Relaxed structures from a DFT study of these cases:
- bis(ethylcyclopentadienyl)ruthenium adsorbed on a full inhibitor layer of octylphosphonic acid (bound by OctPO3H2 + OH* → PC8H18O3* + H2O; 0.7 per nm²) on methylated amorphous SiO2 (a model of SiOCH), with 2.8 Si-CH3 and 1.4 OH per nm²
- the reaction [C8H17O3P]H* + Ru(EtCp)2 → [C8H17O3P]Ru(EtCp)* + EtCpH (Ru(EtCp)2 = bis(ethylcyclopentadienyl)ruthenium) at a full inhibitor layer of octylphosphonic acid (bound by OctPO3H2 + OH* → PC8H18O3* + H2O; 0.7 per nm²) on methylated amorphous SiO2 (a model of SiOCH), with 2.8 Si-CH3 and 1.4 OH per nm²
- the reaction O-H* + Ru(EtCp)2 → O-Ru(EtCp)* + EtCpH (Ru(EtCp)2 = bis(ethylcyclopentadienyl)ruthenium) at a full inhibitor layer of octylphosphonic acid (bound by OctPO3H2 + OH* → PC8H18O3* + H2O; 0.7 per nm²) on methylated amorphous SiO2 (a model of SiOCH), with 2.8 Si-CH3 and 1.4 OH per nm²

They can include metastable forms and reference structures, such as a clean host or a free molecule. Learned potentials proposed many of the starting structures, and made any amorphous part.

A slab (C12H37O58PSi29), relaxed in r2SCAN+rVV10 with the first 34 atoms held:
137
Lattice="12.0481 0 0 -0.1842 12.0409 0 0 0 27.5" pbc="T T F"
H 6.495 8.504 6
H 1.397 2.37 6.221
H 5.891 4.253 6.189
H 11.44 11.547 6.235
O 0.269 11.591 6.618
O 0.771 2.226 6.933
O 8.161 3.645 7.092
H 10.633 4.226 7.212
Si 6.606 3.958 7.436
Si 6.571 8.685 7.449
Si 0.771 0.764 7.654
O 7.192 10.182 7.743
H 2.94 4.14 7.884
Si 9.444 3.98 8.027
O 5.941 2.668 8.148
O 7.549 7.546 8.092
O 5.076 8.57 8.086
O 2.237 0.405 8.21
O 6.488 5.182 8.481
O 9.145 0.083 8.704
O 11.695 0.874 8.784
O 9.067 5.368 8.81
O 3.884 10.753 8.875
O 9.703 2.679 8.951
Si 7.654 6.183 8.968
Si 7.948 10.878 9
Si 3.326 0.06 9.347
Si 10.2 1.178 9.301
Si 4.285 9.267 9.312
O 8.806 9.659 9.647
O 2.968 8.441 9.835
O 6.863 11.426 10.101
O 5.329 9.28 10.562
O 2.308 11.819 10.685
Si 3.015 4.298 9.33
O 3.01 5.893 9.468
O 4.472 1.164 9.662
Si 5.365 2.515 9.669
O 4.384 3.747 9.989
O 1.804 3.593 10.146
O 7.308 6.463 10.517
Si 2.85 7.024 10.58
O 6.532 2.627 10.81
O 10.323 1.088 10.902
Si 9.203 9.483 11.213
O 1.407 6.793 11.289
O 11.726 3.268 11.531
O 10.68 10.032 11.489
O 4.137 7.032 11.581
Si 1.299 3.314 11.662
O 9.022 7.97 11.717
Si 7.09 11.466 11.717
Si 10.463 2.345 11.912
O 9.033 3.16 11.861
Si 4.971 8.4 11.918
Si 7.573 2.413 12.037
Si 7.678 7.092 11.952
Si 2.006 0.292 12.134
O 7.931 0.848 12.062
O 8.18 10.356 12.098
O 1.961 1.926 12.213
O 0.317 11.827 12.339
O 6.411 7.965 12.516
O 1.691 4.572 12.638
Si 1.162 6.118 12.751
Si 11.437 10.602 12.794
O 5.866 11.26 12.751
O 3.977 9.247 12.868
O 8.013 5.967 13.035
O 0.27 9.35 13.301
O 2.736 11.614 13.264
O 10.757 1.822 13.397
O 11.705 6.124 13.359
O 7.072 2.759 13.54
H 9.204 3.887 13.723
O 1.94 7.167 13.737
O 10.415 11.245 13.902
Si 3.357 10.277 13.959
Si 1.142 8.467 14.349
Si 5.968 11.243 14.42
Si 10.303 0.711 14.471
O 9.176 4.271 14.61
Si 8.514 5.767 14.575
H 7.087 9.12 14.702
O 8.771 1.012 14.829
H 8.283 10.407 14.783
O 6.219 0.729 14.927
Si 7.37 1.866 14.913
Si 11.315 6.462 14.945
O 2.267 9.495 14.885
O 9.726 6.795 14.966
O 4.529 10.711 14.955
C 7.272 10.131 15.07
H 6.266 5.404 15.442
O 0.077 7.837 15.392
C 7.11 6.035 15.722
H 6.784 7.076 15.664
O 11.266 0.975 15.752
H 11.345 4.161 15.814
H 0.882 4.934 15.944
C 11.854 5.095 16.049
H 7.214 10.12 16.161
C 7.235 2.765 16.502
H 1.584 0.099 16.64
H 6.291 3.307 16.57
H 8.058 3.45 16.682
H 4.363 5.911 16.661
H 7.369 5.829 16.761
H 0.432 10.674 16.751
H 11.667 5.344 17.096
H 2.032 6.561 17.147
P 11.385 0.512 17.267
H 7.238 2.001 17.285
H 3.794 8.353 17.265
C 0.672 11.611 17.264
H 3.461 4.611 17.416
H 1.384 8.883 17.497
C 3.898 5.597 17.602
H 3.136 10.726 17.815
O 10.001 11.907 17.811
C 2.78 6.576 17.947
O 11.768 1.881 18.001
C 3.23 8.018 18.146
H 5.691 4.699 18.449
C 2.047 8.951 18.365
C 2.448 10.399 18.605
H 11.106 2.092 18.67
C 4.964 5.478 18.685
C 1.251 11.35 18.655
H 5.515 6.412 18.812
H 2.264 6.232 18.853
H 3.913 8.092 18.999
H 1.733 0.265 19.091
H 1.457 8.597 19.22
H 0.476 10.932 19.306
H 3.001 10.466 19.547
H 4.513 5.226 19.649

A slab (C26H55O58PRuSi29), relaxed in r2SCAN+rVV10 with the first 34 atoms held:
170
Lattice="12.0481 0 0 -0.1842 12.0409 0 0 0 30" pbc="T T F"
H 6.495 8.504 6
H 1.397 2.37 6.221
H 5.891 4.253 6.189
H 11.44 11.547 6.236
O 0.269 11.591 6.618
O 0.771 2.226 6.933
O 8.161 3.645 7.092
H 10.633 4.226 7.212
Si 6.606 3.958 7.436
Si 6.571 8.685 7.449
Si 0.771 0.764 7.654
O 7.192 10.182 7.744
H 2.94 4.14 7.884
Si 9.444 3.98 8.027
O 5.941 2.668 8.148
O 7.549 7.546 8.092
O 5.076 8.57 8.086
O 2.237 0.405 8.21
O 6.488 5.182 8.481
O 9.145 0.083 8.704
O 11.695 0.874 8.784
O 9.067 5.368 8.81
O 3.884 10.753 8.875
O 9.703 2.679 8.951
Si 7.654 6.183 8.968
Si 7.948 10.878 9.001
Si 3.326 0.06 9.346
Si 10.2 1.178 9.301
Si 4.285 9.267 9.312
O 8.806 9.659 9.647
O 2.968 8.441 9.835
O 6.863 11.426 10.101
O 5.329 9.28 10.562
O 2.308 11.819 10.685
Si 3.011 4.295 9.333
O 3.007 5.89 9.474
O 4.475 1.163 9.663
Si 5.368 2.515 9.67
O 4.381 3.743 9.991
O 1.799 3.592 10.154
O 7.309 6.469 10.517
Si 2.852 7.024 10.583
O 6.545 2.636 10.801
O 10.332 1.082 10.904
Si 9.21 9.484 11.208
O 1.413 6.791 11.302
O 10.693 10.023 11.464
O 11.74 3.243 11.579
O 4.142 7.034 11.582
Si 1.311 3.308 11.676
O 9.025 7.974 11.721
Si 7.095 11.473 11.712
Si 10.475 2.314 11.947
O 9.057 3.151 11.871
Si 4.977 8.401 11.919
Si 7.587 2.422 12.03
Si 7.68 7.097 11.953
Si 2.011 0.291 12.136
O 7.932 0.854 12.058
O 8.184 10.361 12.088
O 1.983 1.923 12.219
O 0.322 11.827 12.349
O 6.417 7.974 12.522
O 1.714 4.569 12.645
O 5.861 11.275 12.738
Si 1.178 6.111 12.764
Si 11.435 10.596 12.778
O 3.986 9.247 12.872
O 8.012 5.969 13.034
O 0.275 9.344 13.284
O 2.751 11.617 13.258
O 10.747 1.778 13.435
O 11.727 6.101 13.388
O 7.084 2.784 13.526
H 9.215 3.895 13.745
O 1.953 7.17 13.744
O 10.375 11.207 13.86
Si 3.365 10.282 13.954
Si 1.147 8.474 14.339
Si 5.952 11.301 14.402
Si 10.277 0.655 14.502
H 8.217 10.304 14.481
O 9.175 4.287 14.627
Si 8.52 5.781 14.572
O 8.73 0.978 14.816
O 6.167 0.791 14.898
Si 7.365 1.889 14.902
O 9.732 6.819 14.946
O 2.272 9.501 14.874
Si 11.32 6.467 14.962
O 4.538 10.719 14.953
H 6.982 9.226 15.128
C 7.309 10.266 15.076
H 6.228 5.565 15.431
O 0.084 7.852 15.389
C 7.132 6.096 15.733
H 6.907 7.165 15.733
O 11.191 0.747 15.822
H 11.349 4.191 15.943
H 0.863 5.021 16.102
C 11.825 5.151 16.137
H 7.548 10.622 16.081
H 6.526 3.607 16.435
H 9.795 9.474 16.353
C 7.259 2.805 16.481
H 0.723 10.858 16.728
H 8.226 3.195 16.797
H 7.389 5.81 16.753
H 6.915 2.091 17.232
H 11.566 5.443 17.159
H 2.146 8.871 17.317
C 9.618 8.96 17.284
H 3.054 11.245 17.313
P 11.013 0.862 17.43
H 1.304 1.281 17.361
H 7.392 9.038 17.496
H 3.678 6.886 17.577
H 4.613 9.167 17.64
O 10.508 2.204 17.8
C 0.93 11.178 17.756
O 9.979 11.697 17.828
C 0.682 0.588 17.937
H 11.695 8.418 17.901
C 8.356 8.78 17.898
H 5.071 4.808 17.99
C 10.644 8.451 18.137
C 2.384 10.856 18.087
H 6.094 7.107 18.231
C 2.547 9.346 18.22
H 0.287 10.567 18.395
C 3.985 7.307 18.543
C 3.957 8.83 18.453
H 6.457 11.016 18.642
H 5.67 0.448 18.727
H 8.087 1.063 18.739
C 5.34 6.738 18.933
H 0.764 0.887 18.987
C 5.372 5.216 18.958
H 1.912 9.008 19.048
H 2.673 11.342 19.029
H 6.37 4.832 19.182
C 8.606 8.177 19.17
Ru 9.595 10.099 19.204
H 3.233 6.975 19.27
C 10.014 7.937 19.31
C 6.2 11.871 19.273
H 4.363 9.261 19.378
C 7.634 0.618 19.631
H 4.684 4.819 19.708
H 10.404 1.119 19.839
H 0.674 7.261 19.8
H 5.617 7.132 19.919
H 7.855 7.892 19.892
H 10.568 6.078 20.107
H 5.691 11.489 20.162
H 7.376 1.469 20.278
C 8.522 11.877 20.3
C 10.646 7.134 20.399
C 10.055 0.448 20.619
C 0.054 7.478 20.67
C 10.653 11.209 20.802
H 0.172 8.538 20.904
C 8.425 10.644 20.961
H 11.723 11.168 20.961
H 7.522 10.077 21.138
H 10.049 7.229 21.311
C 9.761 10.225 21.309
H 0.44 6.894 21.506
H 9.999 1.035 21.553
H 10.017 9.337 21.868

A slab (C19H45O58PRuSi29), relaxed in r2SCAN+rVV10 with the first 34 atoms held:
153
Lattice="12.0481 0 0 -0.1842 12.0409 0 0 0 30" pbc="T T F"
H 6.495 8.504 6
H 1.397 2.37 6.221
H 5.891 4.253 6.189
H 11.44 11.547 6.236
O 0.269 11.591 6.618
O 0.771 2.226 6.933
O 8.161 3.645 7.092
H 10.633 4.226 7.212
Si 6.606 3.958 7.436
Si 6.571 8.685 7.449
Si 0.771 0.764 7.654
O 7.192 10.182 7.744
H 2.94 4.14 7.884
Si 9.444 3.98 8.027
O 5.941 2.668 8.148
O 7.549 7.546 8.092
O 5.076 8.57 8.086
O 2.237 0.405 8.21
O 6.488 5.182 8.481
O 9.145 0.083 8.704
O 11.695 0.874 8.784
O 9.067 5.368 8.81
O 3.884 10.753 8.875
O 9.703 2.679 8.951
Si 7.654 6.183 8.968
Si 7.948 10.878 9.001
Si 3.326 0.06 9.346
Si 10.2 1.178 9.301
Si 4.285 9.267 9.312
O 8.806 9.659 9.647
O 2.968 8.441 9.835
O 6.863 11.426 10.101
O 5.329 9.28 10.562
O 2.308 11.819 10.685
Si 3.009 4.297 9.333
O 3.008 5.892 9.473
O 4.474 1.163 9.663
Si 5.366 2.517 9.669
O 4.378 3.743 9.989
O 1.796 3.596 10.155
O 7.308 6.473 10.516
Si 2.856 7.024 10.584
O 6.54 2.643 10.803
O 10.327 1.081 10.903
Si 9.217 9.483 11.206
O 1.419 6.795 11.304
O 10.705 10.014 11.454
O 11.736 3.245 11.572
O 4.146 7.034 11.581
Si 1.308 3.311 11.676
O 9.025 7.975 11.722
Si 7.098 11.468 11.715
Si 10.471 2.317 11.94
O 9.05 3.15 11.87
Si 4.976 8.404 11.921
Si 7.577 2.424 12.033
Si 7.679 7.099 11.953
Si 2.013 0.293 12.135
O 7.918 0.857 12.052
O 8.204 10.371 12.087
O 1.982 1.926 12.219
O 0.323 11.831 12.34
O 6.418 7.978 12.523
O 1.707 4.571 12.647
Si 1.177 6.116 12.765
Si 11.445 10.593 12.766
O 5.88 11.243 12.754
O 3.976 9.245 12.871
O 8.009 5.966 13.028
O 0.294 9.348 13.272
O 2.748 11.616 13.262
O 10.748 1.777 13.424
O 11.72 6.117 13.369
O 7.073 2.784 13.53
H 9.227 3.885 13.693
O 1.947 7.168 13.757
O 10.387 11.202 13.85
Si 3.362 10.28 13.958
Si 1.143 8.478 14.344
Si 5.962 11.277 14.421
Si 10.259 0.647 14.472
H 8.195 10.19 14.499
O 9.221 4.273 14.578
Si 8.531 5.751 14.559
O 8.712 0.957 14.776
O 6.16 0.776 14.895
Si 7.355 1.876 14.9
Si 11.323 6.468 14.948
O 2.266 9.506 14.889
O 9.73 6.802 14.95
O 4.537 10.707 14.958
C 7.309 10.239 15.127
H 6.937 9.223 15.272
O 0.062 7.867 15.383
H 6.271 5.428 15.454
C 7.143 6.023 15.728
H 6.855 7.076 15.686
O 11.143 0.752 15.82
H 11.399 4.194 15.917
H 0.902 5.054 16.067
C 11.862 5.16 16.111
H 7.609 10.65 16.094
C 7.292 2.757 16.499
H 6.404 3.383 16.586
H 8.191 3.336 16.696
H 7.42 5.788 16.756
H 9.624 7.969 16.95
H 11.603 5.431 17.138
H 1.203 1.109 17.348
H 7.233 1.981 17.268
H -0.032 10.704 17.254
H 2.402 11.129 17.307
P 10.874 1.13 17.369
H 1.586 8.772 17.427
O 10.481 2.535 17.54
H 4.053 9.202 17.469
H 3.338 6.839 17.586
O 9.902 0.053 17.898
H 4.983 4.909 17.944
H 5.78 7.3 17.902
H 7.57 9.44 17.912
C 0.452 0.69 18.022
C 9.536 8.343 17.96
C 0.433 11.216 18.127
C 1.887 10.755 18.199
C 2.064 9.249 18.289
C 3.528 8.838 18.361
C 3.715 7.332 18.491
C 8.448 9.14 18.46
Ru 10.243 10.234 18.543
C 5.163 6.922 18.724
C 5.336 5.415 18.847
H 11.411 7.611 18.931
H 0.587 1.163 18.997
H 6.379 5.133 19
C 10.481 8.153 19.016
H -0.041 10.851 19.091
H 2.366 11.241 19.057
H 1.542 8.87 19.174
H 3.998 9.334 19.22
H 3.098 6.96 19.319
H 5.535 7.413 19.631
H 4.758 5.024 19.688
C 8.76 9.483 19.808
C 10.022 8.874 20.161
H 8.165 10.105 20.463
H 0.447 7.902 21.12
H 0.563 9.663 21.057
C 10.625 8.933 21.527
C 0.094 8.827 21.579
H 10.298 9.855 22.014
H 10.187 8.113 22.11
H 0.444 8.837 22.612
